Relaxed crystal structures

VFe3 (Fm-3m), relaxed in PBE:
{"group": "Fm-3m", "cell": {"a": 5.712}, "sites": [["V", "4a", 0, 0, 0], ["Fe", "4b", 0.5, 0.5, 0.5], ["Fe", "8c", 0.25, 0.25, 0.25]]}
